Relaxed surfaces of Sc4V7C9 (Cm)

Miller indices refer to the conventional cell with roughly a = 19.9 Å, b = 3.0 Å, c = 7.4 Å, beta = 104.4°. A slab's termination, or an adsorbate's site, needn't be the most stable one. Unless it was free, the lattice is the bulk crystal's, which may come from another functional.

A (51-2) slab (45 C, 20 Sc and 35 V atoms), relaxed in r2SCAN with the first 20 atoms held:
100
Lattice="9.6378 0 0 2.8426 10.5551 0 0 0 23.834" pbc="T T F"
Sc 9.537 0.056 11.827
C 7.608 1.054 11.813
C 0.872 2.154 11.764
Sc 2.874 1.031 11.898
V 5.757 2.014 11.884
V 8.538 2.839 11.85
C 3.832 2.969 11.893
C 6.711 3.861 11.916
V 4.796 4.778 11.95
C 2.802 5.669 11.925
V 7.573 5.698 11.869
Sc 3.79 7.626 11.938
C 11.422 8.584 11.873
V 9.571 9.637 11.904
C 4.889 0.023 11.994
V 10.636 6.764 11.979
V 2.042 3.847 12.055
C 5.83 6.598 12.064
C 8.711 7.532 12.07
Sc 6.81 8.58 12.058
Sc 6.482 8.753 7.204
C 4.611 0.376 7.395
Sc 7.582 5.626 7.531
C 5.52 6.66 7.512
Sc 10.656 6.651 7.534
Sc 9.598 9.678 7.514
C 7.688 1.082 7.632
C 0.893 1.995 7.637
C 6.526 3.74 7.606
C 11.6 8.676 7.575
C 4.614 9.739 7.554
C 9.605 4.657 7.684
C 2.888 5.554 7.702
V 9.568 0.087 7.786
V 2.671 0.962 7.753
V 5.905 1.913 7.822
V 3.712 7.688 7.808
V 8.665 2.829 7.865
V 4.744 4.917 7.857
V 1.708 3.839 8.015
C 2.783 1.141 9.648
Sc 4.787 0.043 9.728
C 9.509 0.076 9.682
V 9.568 4.807 9.685
C 3.69 7.648 9.713
V 7.64 1 9.798
V 0.817 1.958 9.808
C 5.733 2.008 9.784
C 8.616 2.909 9.802
V 6.737 3.842 9.85
C 4.737 4.75 9.798
C 7.714 5.647 9.846
V 2.819 5.791 9.846
C 10.604 6.619 9.82
Sc 5.739 6.709 9.783
Sc 8.688 7.624 9.837
V 11.428 8.594 9.791
Sc 4.66 9.639 9.757
C 9.628 9.618 9.772
V 3.93 2.917 9.926
V 4.884 0.066 14.039
Sc 7.645 1.005 14.047
C 5.721 1.988 14.033
V 3.872 2.928 13.989
C 8.579 3.063 14.022
V 6.654 3.76 13.968
C 1.907 3.915 14.014
C 4.79 4.799 14.027
V 2.837 5.736 13.979
V 5.679 6.657 14.004
C 10.565 6.657 14.041
Sc 0.908 1.983 14.054
V 9.638 4.789 14.122
V 8.737 7.728 14.075
Sc 11.523 8.643 14.092
C 9.514 9.57 14.091
C 2.964 1.026 14.159
C 3.898 7.567 14.192
C 6.793 8.542 14.211
Sc 4.855 9.564 14.227
V 4.702 4.725 15.928
V 7.906 5.699 15.86
V 1.959 3.921 15.964
V 10.64 6.632 15.995
V 2.963 1.16 16.051
C 3.784 2.985 16.131
V 3.693 7.579 16.133
V 6.819 8.738 16.116
C 6.627 4.165 16.193
C 9.695 4.868 16.15
C 2.897 5.725 16.213
C 8.558 7.533 16.224
Sc 5.717 2.016 16.296
Sc 8.726 2.959 16.337
C 7.546 10.522 16.274
C 1.143 1.929 16.378
C 11.651 8.443 16.38
C 4.922 9.223 16.436
Sc 9.604 9.465 16.37
Sc 3.1 10.452 16.716

A (301) slab (45 C, 20 Sc and 35 V atoms), relaxed in r2SCAN with the first 20 atoms held:
100
Lattice="3.0402 0 0 0 33.6723 0 0 0 23.7549" pbc="T T F"
V 1.52 13.711 11.742
C 0 27.771 11.747
C 0 30.626 11.737
V 1.52 1.439 11.754
C 0 9.124 11.752
Sc 1.52 10.747 11.786
C 0 12.457 11.773
Sc 1.52 22.835 11.85
Sc 1.52 26.223 11.84
V 1.52 32.192 11.826
C 0 0.002 11.857
Sc 1.52 4.569 11.902
C 0 6.235 11.896
V 1.52 7.638 11.871
V 1.52 17.036 11.911
C 0 18.336 11.921
V 1.52 19.855 11.921
C 0 21.284 11.885
V 1.52 29.173 11.916
C 0 2.848 12.018
Sc 1.52 4.51 7.218
C 0 6.465 7.346
Sc 1.52 20.243 7.427
C 0 2.934 7.453
Sc 1.52 16.561 7.504
C 0 21.764 7.492
C 0 24.651 7.528
Sc 1.52 32.076 7.509
C 0 0.101 7.56
C 0 12.151 7.572
C 0 15.036 7.631
C 0 27.598 7.611
V 1.52 7.621 7.655
V 1.52 10.896 7.739
V 1.52 23.196 7.715
V 1.52 26.16 7.723
C 0 30.41 7.698
V 1.52 1.424 7.793
V 1.52 13.638 7.833
V 1.52 29.02 7.873
C 1.52 7.812 9.621
C 1.52 10.722 9.599
C 1.52 20.033 9.644
C 1.52 22.943 9.626
C 1.52 26.247 9.648
C 1.52 1.384 9.747
Sc 0 2.979 9.708
Sc 0 6.22 9.665
V 0 12.291 9.734
V 0 15.259 9.69
Sc 0 18.358 9.711
V 0 21.405 9.747
Sc 0 24.567 9.747
V 0 27.598 9.726
V 0 30.81 9.743
C 1.52 32.106 9.746
V 0 9.226 9.827
C 1.52 13.761 9.752
C 1.52 16.654 9.787
V 0 33.597 9.787
V 0 -0.001 13.871
V 0 6.127 13.942
C 1.52 13.964 13.932
C 1.52 16.866 13.929
V 0 21.302 13.86
V 0 3.244 13.973
C 1.52 4.618 14.037
C 1.52 7.552 14.005
Sc 0 9.126 14.014
Sc 0 12.372 13.976
V 0 18.344 13.952
C 1.52 19.859 13.969
Sc 0 24.45 13.954
C 1.52 26.109 14.036
V 0 27.599 13.952
C 1.52 29.04 13.967
Sc 0 30.675 13.984
C 1.52 32.392 13.979
V 0 15.438 14.08
C 1.52 22.745 14.131
V 1.52 1.826 15.712
V 1.52 4.638 15.949
V 1.52 13.808 15.921
V 1.52 19.809 15.871
V 1.52 25.964 15.936
C 0 0.416 15.982
V 1.52 7.538 15.965
V 1.52 23.094 16.014
C 0 3.2 16.064
C 0 6.099 16.109
C 0 15.268 16.062
C 0 12.431 16.229
Sc 1.52 16.868 16.203
C 0 18.66 16.182
C 0 24.339 16.205
C 0 27.309 16.163
Sc 1.52 28.858 16.209
Sc 1.52 32.601 16.202
C 0 8.985 16.271
Sc 1.52 10.697 16.434

A (201) slab (18 C, 8 Sc and 14 V atoms), relaxed in r2SCAN with the first 15 atoms held:
40
Lattice="3.0402 0 0 1.5201 13.9386 0 0 0 24.5783" pbc="T T F"
C 1.52 8.694 10.552
Sc 3.04 10.412 10.703
C 1.52 12.06 10.953
V 3.04 13.45 11.144
C 3.04 0.998 11.254
Sc 1.52 2.596 11.538
C 3.04 4.288 11.787
V 1.52 5.532 11.95
V 1.52 8.791 12.628
C 3.04 10.074 12.838
V 1.52 11.575 13.072
C 3.04 12.993 13.256
Sc 3.04 0.591 13.46
Sc 3.04 3.941 13.971
C 1.52 5.485 14.117
V 1.52 3.465 7.594
C 3.04 4.698 7.614
V 1.52 6.112 8.096
C 3.04 7.511 8.128
Sc 1.52 9.025 8.258
Sc 1.52 12.477 8.736
C 1.52 0.063 8.968
V 3.04 1.381 9.376
C 1.52 2.938 9.371
V 3.04 4.467 9.766
C 1.52 5.9 10.006
V 3.04 7.372 10.191
V 3.04 6.904 14.507
C 1.52 8.324 14.596
V 3.04 9.757 14.829
C 1.52 11.263 15.069
V 3.04 12.818 15.251
C 3.04 0.139 15.741
Sc 1.52 1.913 16.119
V 1.52 5.041 16.085
C 3.04 3.585 16.191
C 3.04 6.415 16.463
Sc 1.52 7.984 16.828
V 1.52 10.937 16.898
C 3.04 9.753 17.052

A (401) slab (27 C, 12 Sc and 21 V atoms), relaxed in r2SCAN with the first 22 atoms held:
60
Lattice="3.0402 0 0 1.5201 20.0146 0 0 0 25.3464" pbc="T T F"
Sc 3.04 7.894 10.684
Sc 3.04 4.526 11.056
C 1.52 2.989 11.257
V 3.04 1.571 11.446
C 1.52 0.061 11.609
V 1.52 18.782 11.738
V 1.52 15.458 11.926
C 3.04 14.214 12.091
Sc 1.52 12.516 12.287
C 3.04 10.899 12.427
V 1.52 9.434 12.705
C 3.04 8.042 12.88
Sc 1.52 6.386 13.065
V 1.52 3.258 13.253
C 3.04 4.687 13.364
C 3.04 1.841 13.509
V 1.52 0.363 13.637
C 1.52 18.811 13.716
C 1.52 15.973 14.032
V 3.04 17.385 14.049
Sc 3.04 14.445 14.29
Sc 3.04 11.077 14.663
Sc 1.52 17.787 7.395
C 3.04 16.317 7.687
C 3.04 13.459 7.949
V 1.52 14.953 8.048
V 1.52 12.228 8.248
C 3.04 7.838 8.342
Sc 1.52 5.878 8.446
V 1.52 9.019 8.507
C 3.04 4.332 8.815
C 3.04 1.545 9.229
V 1.52 2.865 9.298
Sc 3.04 19.892 9.385
C 1.52 18.193 9.61
V 3.04 16.779 9.726
C 1.52 15.298 9.942
C 1.52 12.28 10.119
V 3.04 13.833 10.086
C 1.52 9.423 10.446
V 3.04 10.837 10.495
C 1.52 9.542 14.839
V 3.04 8.13 14.933
C 1.52 6.651 15.18
V 3.04 5.283 15.259
V 3.04 2.032 15.508
C 1.52 0.756 15.795
C 3.04 17.435 16.01
Sc 1.52 19.043 15.979
V 1.52 15.997 16.077
C 3.04 14.66 16.523
V 1.52 9.755 16.791
C 3.04 11.227 16.924
Sc 1.52 12.946 16.882
V 1.52 4.078 17.132
V 1.52 6.881 17.081
C 3.04 8.345 17.092
C 3.04 5.466 17.349
C 3.04 2.709 17.561
Sc 1.52 1.296 17.955
